Relaxed point defects in Ca5MgO6 (C2/m)

Each is one defect in a periodic cell, named by the atoms that it adds and removes. Nearby atoms may have rearranged, and its site needn't be the most stable one. Unless it was free, the lattice is the bulk crystal's, which may come from another functional.

O in place of one Ca atom (Ca29Mg6O37, charge -2), loosely relaxed in r2SCAN:
72
Lattice="-8.6562 -5.0009 0.0057 -8.6562 5.0009 0.0057 3.8328 0 -10.8677" pbc="T T T"
Ca -10.711 -1.574 -10.854
Ca -7.721 0.005 -10.851
Ca -4.824 -1.765 -10.845
Ca 1.068 -1.555 -10.841
Ca -1.915 0.001 -10.84
Ca -4.772 1.578 -10.766
Ca 0.989 1.626 -10.838
O -6.704 -1.596 -9.455
O -0.932 -1.607 -9.474
O -0.97 1.63 -9.47
O -3.745 -3.339 -9.369
O -9.718 0.014 -9.432
O -3.933 -0.04 -9.399
O -6.7 1.579 -9.443
O 1.605 0.039 -9.263
O -3.693 3.346 -9.276
Mg -11.624 0.021 -8.264
Ca -5.744 3.395 -8.252
Ca -5.767 -3.37 -8.203
Ca -8.68 -1.675 -8.146
Ca -2.871 -1.67 -8.118
Mg -5.779 -0.011 -8.115
Mg -0.024 -0.004 -8.106
Ca -8.658 1.696 -8.141
Ca -2.866 1.653 -8.096
O -13.39 0.006 -6.853
O -7.737 -3.358 -6.771
O -4.875 -1.578 -6.821
O -7.62 0.007 -6.839
O -1.806 -0.001 -6.804
O -10.589 1.625 -6.768
O -4.872 1.596 -6.811
O -7.74 3.39 -6.774
O -10.571 -1.642 -6.729
Ca -3.873 -3.342 -5.47
Ca -12.524 -1.648 -5.459
Ca -6.741 -4.989 -5.419
Ca -9.606 -3.329 -5.396
Ca -6.741 -1.644 -5.408
Ca -0.96 -1.639 -5.372
Ca -9.608 0.006 -5.443
Ca -3.876 0.005 -5.417
Ca -6.747 1.677 -5.411
O -5.734 -3.362 -4.06
O -2.912 -1.63 -4.093
O -8.61 -1.561 -4
O -11.682 -0.004 -4.035
O -5.86 0.015 -3.989
O -0.075 0.047 -4.01
O -8.619 1.598 -3.998
O -2.877 1.609 -4.036
O -5.747 3.4 -4.049
Ca -10.633 1.593 -2.764
Ca -4.801 -1.667 -2.686
Ca -10.6 -1.629 -2.707
Mg -13.469 0 -2.725
Mg -7.707 0.02 -2.694
Mg -1.967 0.217 -2.711
Ca -4.849 1.713 -2.682
Ca -7.714 -3.357 -2.627
Ca -7.752 3.422 -2.575
O -9.976 3.513 -1.817
O -15.087 0.04 -1.557
O -9.752 -3.296 -1.489
O -12.537 -1.591 -1.371
O -6.778 -1.592 -1.366
O -9.535 0.025 -1.388
O -3.792 0.049 -1.4
O -12.489 1.637 -1.361
O -6.79 1.587 -1.382
O -9.097 3.687 -0.592
Ca -14.463 1.62 0.003

O in place of one Ca atom (Ca29Mg6O37, charge -4), relaxed in r2SCAN:
72
Lattice="-8.6562 -5.0009 0.0057 -8.6562 5.0009 0.0057 3.8328 0 -10.8677" pbc="T T T"
Ca -1.862 -0.003 -10.855
O -4.802 -3.442 -10.844
Ca -7.744 3.307 -10.845
Ca -2.426 -3.509 -10.726
O -0.976 -1.62 -9.465
O -6.662 -1.513 -9.453
O -9.668 -0.129 -9.453
O -6.732 1.588 -9.498
O -3.889 0.047 -9.401
O -0.911 1.562 -9.436
O -3.718 3.266 -9.38
O 1.638 -0.086 -9.331
O -3.264 -3.546 -8.694
Ca -5.457 -3.485 -8.56
Ca -8.564 -1.764 -8.176
Mg -11.473 -0.315 -8.204
Ca -8.767 1.642 -8.153
Ca -5.804 3.334 -8.215
Mg -5.8 -0.031 -8.116
Mg 0.043 0.052 -8.122
Ca -2.846 1.62 -8.1
Ca -2.796 -1.587 -8.045
O -4.869 -1.584 -6.861
O -4.914 1.547 -6.888
O -7.802 -3.418 -6.76
O -10.601 -1.581 -6.829
O -13.48 -0.077 -6.849
O -7.612 -0.032 -6.842
O -1.793 0.022 -6.755
O -7.722 3.357 -6.802
O -10.395 1.728 -6.512
Ca -12.497 1.625 -5.603
Ca -3.927 3.359 -5.502
Ca -6.74 -4.991 -5.431
Ca -6.738 -1.747 -5.435
Ca -9.577 -0.012 -5.426
Ca -3.902 -0.012 -5.436
Ca -6.742 1.643 -5.434
Ca -9.551 3.374 -5.355
Ca -0.98 1.635 -5.279
O -3.07 1.714 -4.325
O -5.677 -3.416 -4.104
O -11.688 0.021 -4.113
O -5.764 3.352 -4.067
O -8.61 -1.586 -4.005
O -2.878 -1.567 -4.033
O -0.01 -0.058 -4.006
O -5.869 -0.03 -4.027
O -8.562 1.548 -3.976
Ca -10.688 -1.59 -2.82
Mg -7.684 -0.022 -2.756
Ca -10.635 1.633 -2.771
Ca -4.91 -1.757 -2.691
Mg -2 -0.278 -2.667
Mg -13.516 0.062 -2.74
Ca -4.731 1.648 -2.713
Ca -7.683 3.342 -2.649
Ca -8.001 -3.472 -2.313
O -10.186 -3.523 -2.116
O -15.114 -0.083 -1.536
O -9.599 0.057 -1.474
O -9.762 3.277 -1.487
O -12.507 -1.618 -1.402
O -6.821 -1.509 -1.419
O -3.814 -0.112 -1.411
O -12.565 1.565 -1.434
O -6.754 1.589 -1.369
Ca -11.077 -3.502 -0.116
Ca -8.663 -1.331 -0.008
Ca -11.626 0.002 -0.012
Ca -8.66 1.827 -0.002
Ca -5.737 3.302 -0.029

O in place of one Ca atom (Ca29Mg6O37, charge -1, atomic moments summing to 0.9 μB), loosely relaxed in r2SCAN:
72
Lattice="-8.6562 -5.0009 0.0057 -8.6562 5.0009 0.0057 3.8328 0 -10.8677" pbc="T T T"
Ca -4.823 -1.756 -10.851
Ca -7.718 0.003 -10.854
Ca 0.981 -1.582 -10.796
Ca -1.931 0.004 -10.845
Ca -4.789 1.6 -10.778
Ca 0.996 1.611 -10.841
O -6.698 -1.593 -9.461
O -0.953 -1.606 -9.473
O -6.705 1.607 -9.466
O -0.977 1.629 -9.48
O -3.756 -3.35 -9.374
O -9.73 0.009 -9.428
O -3.95 -0.018 -9.43
O 1.602 0.028 -9.262
O -3.735 3.333 -9.336
Ca -5.77 -3.369 -8.203
Ca -8.672 -1.679 -8.152
Mg -11.609 0.042 -8.237
Ca -5.78 3.393 -8.215
Ca -2.885 -1.669 -8.129
Mg -5.786 -0.017 -8.119
Mg -0.034 0.009 -8.103
Ca -2.869 1.645 -8.105
Ca -8.671 1.686 -8.139
O -13.382 0.007 -6.855
O -7.749 -3.367 -6.773
O -10.601 -1.625 -6.773
O -4.871 -1.58 -6.822
O -7.62 0.007 -6.848
O -1.818 0.006 -6.818
O -10.599 1.628 -6.769
O -4.868 1.599 -6.823
O -7.745 3.39 -6.777
Ca -3.871 -3.334 -5.463
Ca -12.524 -1.648 -5.456
Ca -6.74 -4.984 -5.431
Ca -9.61 -3.327 -5.398
Ca -6.743 -1.645 -5.412
Ca -0.959 -1.642 -5.391
Ca -9.609 0.004 -5.445
Ca -3.878 0.002 -5.42
Ca -6.746 1.664 -5.421
O -5.731 -3.369 -4.064
O -5.745 3.395 -4.056
O -8.619 -1.571 -4.011
O -2.86 -1.589 -4.028
O -11.673 0.005 -4.024
O -5.863 0.016 -3.988
O -0.106 0.02 -3.982
O -8.624 1.611 -3.996
O -2.879 1.61 -4.048
Mg -1.976 0.168 -2.755
Ca -10.633 1.595 -2.759
Ca -4.814 -1.673 -2.69
Ca -10.596 -1.643 -2.71
Mg -13.458 0.006 -2.734
Mg -7.714 0.017 -2.696
Ca -4.829 1.698 -2.689
Ca -7.712 -3.361 -2.634
Ca -7.663 3.414 -2.644
O -15.078 0.028 -1.566
O -9.821 3.411 -1.62
O -9.75 -3.341 -1.499
O -12.523 -1.606 -1.371
O -6.783 -1.588 -1.372
O -9.531 0.027 -1.393
O -3.753 0.014 -1.413
O -12.486 1.647 -1.357
O -6.801 1.618 -1.375
O -9.116 3.929 -0.47
Ca -14.489 -1.581 -0.004
Ca -14.479 1.608 0.001

O in place of one Ca atom (Ca29Mg6O37, charge -3, atomic moments summing to 0.9 μB), loosely relaxed in r2SCAN:
72
Lattice="-8.6562 -5.0009 0.0057 -8.6562 5.0009 0.0057 3.8328 0 -10.8677" pbc="T T T"
Ca -1.895 -0.01 -10.857
O -4.802 -3.689 -10.843
Ca -2.212 -3.48 -10.825
Ca -7.704 3.333 -10.847
O -6.675 -1.557 -9.452
O -0.98 -1.642 -9.487
O -9.688 -0.071 -9.455
O -6.717 1.585 -9.483
O -0.915 1.574 -9.467
O -3.924 0.018 -9.432
O -3.726 3.28 -9.372
O 1.6 -0.08 -9.294
O -3.465 -3.469 -8.975
Ca -5.627 -3.462 -8.401
Ca -8.614 -1.728 -8.172
Mg -11.54 -0.189 -8.217
Ca -8.71 1.659 -8.157
Ca -5.781 3.346 -8.219
Ca -2.828 -1.622 -8.078
Mg -5.787 -0.025 -8.13
Mg 0.002 0.03 -8.113
Ca -2.862 1.629 -8.127
O -4.889 1.554 -6.864
O -7.759 -3.407 -6.792
O -10.612 -1.579 -6.835
O -4.867 -1.595 -6.841
O -13.431 -0.046 -6.84
O -7.615 -0.025 -6.849
O -1.792 0.013 -6.792
O -7.731 3.35 -6.787
O -10.493 1.687 -6.636
Ca -12.516 1.642 -5.515
Ca -3.896 3.34 -5.485
Ca -6.739 -1.715 -5.435
Ca -9.598 -0.006 -5.439
Ca -3.882 -0.007 -5.424
Ca -6.741 1.64 -5.432
Ca -0.963 1.644 -5.353
Ca -9.584 3.344 -5.377
Ca -6.74 4.996 -5.433
O -2.98 1.681 -4.217
O -5.721 -3.406 -4.073
O -11.689 0.01 -4.072
O -5.752 3.348 -4.081
O -8.613 -1.596 -4.024
O -2.869 -1.576 -4.03
O -5.865 -0.025 -4.017
O -0.053 -0.04 -4.019
O -8.591 1.556 -4
Ca -10.653 -1.627 -2.784
Mg -13.479 0.034 -2.75
Ca -4.864 -1.725 -2.693
Mg -7.695 -0.02 -2.737
Ca -10.619 1.634 -2.74
Ca -4.777 1.662 -2.708
Mg -1.936 -0.17 -2.646
Ca -7.702 3.349 -2.644
Ca -7.843 -3.455 -2.473
O -9.995 -3.457 -1.861
O -15.078 -0.08 -1.574
O -9.754 3.285 -1.493
O -12.501 -1.643 -1.376
O -6.806 -1.554 -1.415
O -3.794 -0.063 -1.41
O -9.56 0.022 -1.438
O -12.565 1.575 -1.4
O -6.767 1.584 -1.383
Ca -8.661 -1.488 -0.005
Ca -11.59 -0.008 -0.006
Ca -2.624 1.524 -0.04
Ca -8.658 1.793 0.001
Ca -5.779 3.331 -0.022

O in place of one Ca atom (Ca29Mg6O37, charge +1, atomic moments summing to 0.9 μB), loosely relaxed in r2SCAN:
72
Lattice="-8.6562 -5.0009 0.0057 -8.6562 5.0009 0.0057 3.8328 0 -10.8677" pbc="T T T"
O -5.125 -1.143 -10.187
O -0.973 -1.59 -9.486
O -9.608 -0.038 -9.483
O 1.83 0.029 -9.466
O -6.71 1.594 -9.473
O -0.927 1.592 -9.483
O -3.825 3.301 -9.504
O -6.36 -1.391 -9.444
O -4.297 -0.189 -9.435
O -3.704 -3.619 -9.314
Ca -2.902 -1.776 -8.159
Mg -0.017 0.016 -8.188
Ca -8.676 1.674 -8.166
Ca -5.782 3.339 -8.169
Ca -5.697 -3.387 -8.147
Ca -8.708 -1.676 -8.122
Mg -11.545 -0.018 -8.098
Ca -2.863 1.713 -8.131
Mg -5.852 0.12 -7.936
O -7.727 -3.383 -6.873
O -10.626 -1.595 -6.866
O -7.6 -0.012 -6.869
O -1.872 -0.003 -6.912
O -4.861 1.574 -6.865
O -7.738 3.407 -6.853
O -4.856 -1.603 -6.827
O -13.383 -0.029 -6.821
O -10.612 1.58 -6.8
Ca -0.957 -1.639 -5.472
Ca -6.73 -1.67 -5.412
Ca -12.507 -1.649 -5.397
Ca -9.618 -0.003 -5.398
Ca -3.843 -0.007 -5.441
Ca 1.906 0.002 -5.434
Ca -12.512 1.628 -5.415
Ca -0.955 1.627 -5.423
Ca -6.753 1.668 -5.397
O -2.833 -1.578 -4.053
O -5.841 0.014 -4.054
O -0.08 -0.012 -4.054
O -8.639 1.619 -4.056
O -2.863 1.604 -4.087
O -5.735 -3.419 -4.039
O -8.62 -1.613 -4.047
O -11.624 -0.011 -3.997
O -5.733 3.403 -4.03
Mg -1.897 -0.012 -2.752
Ca -10.613 1.723 -2.761
Ca -10.539 -1.728 -2.684
Ca -4.813 -1.677 -2.74
Mg -7.651 -0.054 -2.67
Mg -13.497 0.025 -2.733
Ca -4.808 1.666 -2.729
Ca -7.702 3.346 -2.718
Ca -7.729 -3.298 -2.645
O -9.515 0.092 -1.561
O -9.753 -3.581 -1.522
O -6.711 -1.562 -1.474
O -12.487 -1.631 -1.355
O -15.292 -0.003 -1.417
O -3.813 -0.021 -1.407
O -12.546 1.592 -1.391
O -6.782 1.581 -1.382
O -9.657 3.361 -1.376
Ca -11.54 0.036 -0.062
Ca -5.758 -0.042 -0.078
Ca -2.858 1.583 -0.094
Ca -8.686 1.678 -0.051
Ca -8.642 -4.945 -0.009
Ca -5.84 -3.331 -0.006
Ca -14.413 -1.648 -0.007
Ca -2.896 -1.645 -0.009

O in place of one Mg atom (Ca30Mg5O37, charge -2), loosely relaxed in r2SCAN:
72
Lattice="-8.6562 -5.0009 0.0057 -8.6562 5.0009 0.0057 3.8328 0 -10.8677" pbc="T T T"
Ca -1.957 -3.326 -10.853
Ca -4.846 -4.985 -10.848
Ca -10.606 -1.648 -10.839
Ca -4.846 -1.587 -10.801
Ca -7.697 0.012 -10.818
Ca -4.834 1.639 -10.813
O -6.86 -1.783 -9.702
O -3.701 0.04 -9.659
O -6.828 1.799 -9.649
O -3.845 -3.365 -9.461
O -0.959 -1.577 -9.463
O -0.943 1.604 -9.461
O -3.836 3.418 -9.468
O -9.742 0.02 -9.448
O 1.804 0.025 -9.438
Ca -5.805 -3.256 -8.159
Ca -8.632 -1.618 -8.16
Ca -2.963 -1.61 -8.157
Mg -0.028 0.005 -8.199
Ca -2.959 1.658 -8.153
Mg -11.563 0.019 -8.088
Ca -8.649 1.665 -8.149
Ca -5.794 3.299 -8.147
O -5.243 -0.999 -7.358
O -7.738 -3.361 -6.819
O -10.637 -1.589 -6.825
O -13.382 0.008 -6.842
O -1.877 0.011 -6.846
O -10.646 1.601 -6.817
O -7.764 3.431 -6.833
O -7.911 0.046 -6.68
O -4.762 1.851 -6.641
O -4.639 -1.983 -6.451
Ca -6.766 -1.573 -5.513
Ca -3.902 0.033 -5.494
Ca -6.75 1.634 -5.5
Ca -0.978 1.666 -5.453
Ca -6.727 -4.981 -5.447
Ca -12.492 -1.613 -5.379
Ca -0.99 -1.646 -5.45
Ca -9.668 0.002 -5.38
Ca -12.44 1.502 -5.285
O -5.866 0.006 -4.058
O -0.086 0.011 -4.054
O -5.733 -3.459 -3.986
O -8.622 -1.6 -4.015
O -2.825 -1.592 -4.013
O -8.637 1.615 -4.003
O -2.838 1.586 -4.037
O -5.76 3.439 -4.017
O -11.612 -0.03 -3.886
Ca -4.829 -1.678 -2.76
Mg -1.944 -0.004 -2.752
Ca -4.833 1.69 -2.759
Ca -7.702 -3.326 -2.716
Ca -10.578 -1.692 -2.661
Mg -13.487 -0.003 -2.653
Mg -7.716 0.009 -2.71
Ca -10.572 1.694 -2.655
Ca -7.71 3.346 -2.718
O -3.777 0.003 -1.513
O -9.66 -3.44 -1.421
O -12.6 -1.58 -1.415
O -6.783 -1.591 -1.432
O -15.329 0.008 -1.371
O -9.53 0.011 -1.406
O -12.584 1.603 -1.395
O -6.777 1.617 -1.438
O -9.66 3.444 -1.403
Ca -5.737 0.016 -0.057
Ca -2.926 1.614 -0.051
Ca -2.919 -1.599 -0.032

O in place of one Mg atom (Ca30Mg5O37, charge -4), loosely relaxed in r2SCAN:
72
Lattice="-8.6562 -5.0009 0.0057 -8.6562 5.0009 0.0057 3.8328 0 -10.8677" pbc="T T T"
Ca -4.819 -1.693 -10.844
Ca -10.587 1.663 -10.831
Ca -4.842 4.968 -10.836
Ca -4.909 1.454 -10.523
O -7.11 1.763 -9.884
O -3.563 -0.271 -9.767
O -6.83 -1.81 -9.656
O -3.825 -3.433 -9.456
O -0.912 -1.582 -9.453
O -9.731 -0.03 -9.459
O 1.799 -0.002 -9.462
O -0.939 1.572 -9.491
O -3.745 3.519 -9.465
O -5.093 1.266 -8.39
Ca -5.787 -3.297 -8.154
Ca -8.659 -1.674 -8.165
Ca -2.936 -1.66 -8.163
Mg -11.561 -0.029 -8.157
Mg -0.034 -0.021 -8.22
Ca -8.588 1.614 -8.194
Ca -3.029 1.6 -8.114
Ca -5.767 3.226 -8.117
O -7.758 -3.43 -6.846
O -10.636 -1.606 -6.807
O -13.377 0.003 -6.831
O -1.847 -0.037 -6.833
O -10.623 1.571 -6.826
O -7.755 3.359 -6.811
O -7.876 -0.058 -6.693
O -4.766 -1.817 -6.647
O -4.735 1.815 -5.988
Ca -6.75 -1.65 -5.492
Ca -3.866 -0.045 -5.457
Ca -6.783 1.563 -5.492
Ca -0.992 1.636 -5.459
Ca -6.728 4.967 -5.453
Ca -9.653 -0.01 -5.388
Ca -12.486 1.623 -5.392
Ca -9.627 3.31 -5.445
Ca -12.449 -1.51 -5.326
O -5.77 -3.416 -4.063
O -0.061 -0.031 -4.073
O -8.656 -1.651 -4.032
O -2.817 -1.632 -4.018
O -5.96 -0.065 -3.98
O -8.642 1.595 -3.985
O -11.589 0.04 -3.892
O -2.717 1.543 -3.934
O -5.755 3.567 -3.898
Ca -4.825 1.683 -2.875
Ca -4.838 -1.703 -2.78
Ca -7.702 -3.366 -2.733
Ca -10.561 -1.697 -2.671
Mg -13.503 0 -2.666
Mg -7.685 -0.006 -2.67
Mg -1.93 -0.001 -2.74
Ca -7.717 3.317 -2.674
Ca -10.558 1.674 -2.611
O -3.777 0.016 -1.559
O -6.763 -1.661 -1.47
O -12.65 1.555 -1.484
O -9.698 3.506 -1.457
O -9.634 -3.435 -1.397
O -12.593 -1.633 -1.434
O -15.338 0.007 -1.356
O -9.519 -0.047 -1.394
O -6.763 1.588 -1.441
Ca -2.939 -1.569 -0.081
Ca -5.707 -0.011 -0.105
Ca -2.916 1.616 -0.059
Ca -11.578 -0.053 -0.007
Ca -5.804 3.295 0.002

O in place of one Mg atom (Ca30Mg5O37, charge -1, atomic moments summing to 0.9 μB), loosely relaxed in r2SCAN:
72
Lattice="-8.6562 -5.0009 0.0057 -8.6562 5.0009 0.0057 3.8328 0 -10.8677" pbc="T T T"
Ca 3.811 0.007 -10.854
Ca -10.603 1.659 -10.855
Ca -10.603 -1.651 -10.84
Ca -4.86 -1.622 -10.811
Ca -7.698 0.005 -10.825
Ca -4.843 1.638 -10.81
O -6.863 -1.792 -9.7
O -3.732 -0.008 -9.584
O -6.813 1.78 -9.634
O -3.836 -3.371 -9.453
O -0.933 -1.587 -9.473
O -0.957 1.585 -9.46
O -3.83 3.412 -9.465
O -9.739 0.015 -9.438
O 1.797 0.009 -9.44
Ca -5.837 -3.295 -8.202
Ca -8.639 -1.65 -8.174
Ca -2.846 -1.648 -8.194
Mg -0.02 0.002 -8.197
Ca -8.62 1.657 -8.164
Mg -11.562 0.012 -8.105
Ca -2.95 1.675 -8.127
Ca -5.787 3.294 -8.141
O -5.312 -0.909 -7.435
O -7.735 -3.366 -6.81
O -10.624 -1.572 -6.818
O -13.383 0.046 -6.845
O -1.877 0 -6.841
O -10.644 1.611 -6.813
O -7.761 3.414 -6.831
O -7.825 -0.003 -6.686
O -4.707 -1.856 -6.575
O -4.753 1.849 -6.631
Ca -6.735 -4.996 -5.451
Ca -6.725 1.651 -5.473
Ca -12.495 -1.595 -5.386
Ca -6.825 -1.629 -5.402
Ca -0.974 -1.647 -5.439
Ca -9.655 0.005 -5.375
Ca -3.871 0.08 -5.449
Ca -0.984 1.662 -5.449
Ca -12.462 1.557 -5.319
O -5.867 -0.003 -4.056
O -5.752 -3.402 -4.042
O -8.643 -1.602 -4.002
O -2.848 -1.591 -4.042
O -0.094 0.009 -4.046
O -8.625 1.61 -4.01
O -2.834 1.598 -4.021
O -5.75 3.453 -4.009
O -11.617 0.007 -3.929
Ca -7.714 -3.339 -2.702
Ca -10.59 -1.678 -2.661
Ca -4.831 -1.67 -2.747
Mg -13.484 -0.007 -2.654
Mg -7.722 0.015 -2.683
Mg -1.936 0.006 -2.736
Ca -10.573 1.693 -2.66
Ca -4.836 1.69 -2.749
Ca -7.706 3.347 -2.711
O -3.784 -0.005 -1.494
O -9.665 -3.437 -1.415
O -12.598 -1.583 -1.416
O -6.791 -1.597 -1.418
O -15.32 0.009 -1.383
O -9.524 0.01 -1.401
O -12.587 1.595 -1.414
O -6.786 1.603 -1.415
O -9.66 3.442 -1.41
Ca -2.933 1.614 -0.054
Ca -2.903 -1.618 -0.035
Ca -5.748 0.005 -0.048

O in place of one Mg atom (Ca30Mg5O37, charge -3, atomic moments summing to 0.9 μB), loosely relaxed in r2SCAN:
72
Lattice="-8.6562 -5.0009 0.0057 -8.6562 5.0009 0.0057 3.8328 0 -10.8677" pbc="T T T"
Ca -4.832 4.986 -10.86
Ca -4.821 -1.659 -10.817
Ca -10.576 1.646 -10.831
Ca -1.972 3.289 -10.845
Ca -4.897 1.534 -10.641
O -7.004 1.764 -9.931
O -6.829 -1.798 -9.659
O -3.665 -0.117 -9.639
O -3.82 -3.425 -9.465
O -0.917 -1.604 -9.464
O -9.731 -0.032 -9.454
O 1.804 0.015 -9.471
O -0.958 1.563 -9.47
O -3.821 3.413 -9.461
Ca -8.673 -1.689 -8.154
Mg -0.067 -0.01 -8.196
Ca -8.478 1.583 -8.193
Ca -5.791 3.406 -8.152
Ca -5.783 -3.247 -8.149
Ca -2.899 -1.69 -8.143
Mg -11.513 -0.026 -8.105
O -5.717 1.225 -8.135
Ca -3.123 1.575 -8.1
O -7.75 -3.425 -6.834
O -10.649 -1.602 -6.828
O -13.372 0.013 -6.828
O -1.836 -0.034 -6.844
O -10.604 1.566 -6.827
O -7.738 3.398 -6.829
O -7.891 -0.108 -6.672
O -4.735 -1.801 -6.636
O -4.545 1.761 -6.321
Ca -6.658 1.532 -5.655
Ca -6.741 -1.659 -5.481
Ca -0.994 1.645 -5.466
Ca -3.819 -0.073 -5.4
Ca -9.642 -0.012 -5.381
Ca -12.476 1.616 -5.386
Ca -9.591 3.292 -5.45
Ca -6.734 4.983 -5.437
Ca -12.454 -1.554 -5.33
O -0.068 -0.018 -4.061
O -5.754 -3.436 -4.034
O -8.632 -1.637 -4.002
O -2.791 -1.634 -3.998
O -5.89 -0.034 -4.031
O -8.602 1.585 -4.014
O -5.729 3.482 -3.978
O -11.598 0.018 -3.901
O -2.758 1.554 -3.946
Ca -4.836 -1.701 -2.76
Ca -4.837 1.669 -2.798
Ca -7.698 -3.358 -2.717
Ca -10.561 -1.698 -2.667
Mg -13.489 -0.005 -2.676
Mg -7.696 0.007 -2.713
Mg -1.908 -0.001 -2.743
Ca -7.697 3.303 -2.714
Ca -10.552 1.669 -2.633
O -3.792 0.012 -1.526
O -12.631 1.557 -1.472
O -9.64 -3.436 -1.396
O -12.601 -1.628 -1.426
O -6.764 -1.64 -1.431
O -15.326 -0.017 -1.367
O -9.507 -0.03 -1.392
O -6.788 1.585 -1.416
O -9.665 3.476 -1.441
Ca -2.941 -1.567 -0.093
Ca -5.749 -0.014 -0.05
Ca -11.574 -0.062 -0.016
Ca -2.92 1.616 -0.043

Ca in place of one O atom (Ca31Mg6O35, charge +2), loosely relaxed in r2SCAN:
72
Lattice="-8.6562 -5.0009 0.0057 -8.6562 5.0009 0.0057 3.8328 0 -10.8677" pbc="T T T"
Ca -1.91 -0.025 -10.855
Ca -10.584 1.64 -10.83
Ca 0.945 1.603 -10.842
Ca -7.705 3.338 -10.846
Ca -1.934 3.306 -10.824
Ca -4.811 4.968 -10.81
Mg -5.779 -0.032 -10.095
O -6.687 -1.605 -9.525
O -0.911 -1.631 -9.451
O -3.964 -0.024 -9.5
O -6.677 1.545 -9.516
O -3.8 -3.434 -9.444
O -9.74 -0.026 -9.403
O 1.835 -0.043 -9.423
O -0.927 1.576 -9.44
O -3.807 3.371 -9.436
Ca -5.777 -3.42 -8.131
Ca -8.679 -1.701 -8.087
Ca -2.816 -1.715 -8.129
Mg -11.527 -0.021 -8.069
Mg 0 -0.022 -8.111
Ca -8.672 1.643 -8.088
Ca -2.857 1.659 -8.092
Ca -5.756 3.319 -8.092
Ca -5.748 -0.03 -7.664
O -7.729 -3.42 -6.806
O -10.608 -1.618 -6.78
O -13.349 -0.024 -6.821
O -1.82 -0.022 -6.823
O -10.611 1.564 -6.788
O -7.72 3.357 -6.8
O -7.719 -0.024 -6.667
O -4.781 1.669 -6.647
Ca -12.469 -1.649 -5.36
Ca -12.466 1.597 -5.354
Ca -0.95 1.634 -5.395
Ca -9.608 3.324 -5.394
Ca -6.714 4.978 -5.441
Ca -6.793 -1.724 -5.263
Ca -9.632 -0.021 -5.339
Ca -3.736 0.016 -5.258
Ca -6.75 1.685 -5.29
O -5.722 -3.464 -3.989
O -2.785 -1.616 -3.954
O -5.85 -0.019 -3.977
O -0.056 -0.022 -4.019
O -5.717 3.413 -3.993
O -8.621 -1.602 -3.903
O -11.623 -0.022 -3.907
O -8.606 1.554 -3.918
O -2.783 1.597 -3.949
Mg -13.505 -0.027 -2.766
Ca -7.667 -3.412 -2.721
Ca -4.777 -1.693 -2.694
Mg -7.601 -0.017 -2.715
Mg -1.885 -0.026 -2.662
Ca -4.778 1.648 -2.686
Ca -7.665 3.358 -2.728
Ca -10.572 -1.691 -2.634
Ca -10.569 1.651 -2.647
O -9.635 -3.479 -1.368
O -12.578 -1.658 -1.37
O -6.73 -1.627 -1.397
O -3.746 -0.024 -1.379
O -12.571 1.608 -1.374
O -6.732 1.575 -1.4
O -9.63 3.422 -1.374
O -15.299 -0.028 -1.344
O -9.576 -0.022 -1.15
Ca -8.492 -1.982 -0.129
Ca -11.899 -0.027 -0.087
Ca -8.492 1.922 -0.124

Ca in place of one O atom (Ca31Mg6O35, charge +4), loosely relaxed in r2SCAN:
72
Lattice="-8.6562 -5.0009 0.0057 -8.6562 5.0009 0.0057 3.8328 0 -10.8677" pbc="T T T"
Ca -4.811 -1.72 -10.86
Ca -4.806 1.681 -10.855
Ca -1.955 3.322 -10.855
Ca -13.416 -0.03 -10.81
O -6.823 -1.697 -9.63
O -6.815 1.638 -9.632
O -0.889 -1.589 -9.503
O 1.814 -0.036 -9.492
O -3.808 3.354 -9.45
O -3.816 -3.384 -9.413
O -9.71 -0.012 -9.446
O -0.95 1.492 -9.446
O -4.285 -0.138 -9.072
Mg -6.272 -0.021 -8.871
Ca -5.866 -3.467 -8.269
Ca -2.676 -1.756 -8.253
Mg 0.114 -0.046 -8.297
Ca -8.7 -1.73 -8.181
Ca -8.654 1.646 -8.17
Ca -5.769 3.319 -8.152
Mg -11.536 0.01 -8.11
Ca -2.859 1.716 -8.107
O -7.148 -0.143 -7.072
O -7.751 -3.427 -6.85
O -13.399 0.079 -6.864
O -7.789 3.389 -6.872
O -10.566 -1.585 -6.798
Ca -4.824 -0.177 -6.818
O -10.617 1.562 -6.826
O -2.269 -0.107 -6.684
O -4.768 1.868 -6.695
Ca -6.753 4.967 -5.462
Ca -12.475 -1.601 -5.372
Ca -6.713 1.695 -5.4
Ca -0.972 1.664 -5.426
Ca -9.616 3.279 -5.42
Ca -6.917 -1.753 -5.301
Ca -9.683 -0.014 -5.337
Ca -12.448 1.493 -5.302
Ca -3.38 0.062 -4.747
O -5.568 -0.131 -4.432
O -5.782 -3.408 -4.111
O -2.827 -1.86 -4.041
O -8.622 -1.574 -3.973
O -11.586 -0.01 -3.952
O -0.197 -0.015 -3.995
O -8.555 1.52 -4.016
O -5.757 3.417 -4.035
O -2.745 1.836 -3.919
Ca -4.834 -1.745 -2.756
Ca -7.698 -3.37 -2.691
Mg -13.532 -0.048 -2.7
Ca -10.549 1.653 -2.657
Ca -4.828 1.718 -2.734
Ca -7.692 3.317 -2.713
Ca -10.554 -1.638 -2.615
Mg -7.838 -0.003 -2.561
Mg -1.693 0.026 -2.448
O -3.718 -0.019 -1.55
O -12.609 1.581 -1.451
O -12.617 -1.634 -1.419
O -6.786 -1.576 -1.409
O -15.303 -0.023 -1.405
O -6.781 1.525 -1.41
O -9.607 3.409 -1.354
O -9.603 -3.434 -1.321
O -9.512 0.004 -1.317
Ca -11.702 -0.015 -0.172
Ca -2.884 -1.677 -0.077
Ca -5.664 -0.023 -0.115
Ca -2.914 1.626 -0.066
Ca -14.433 1.617 -0.023
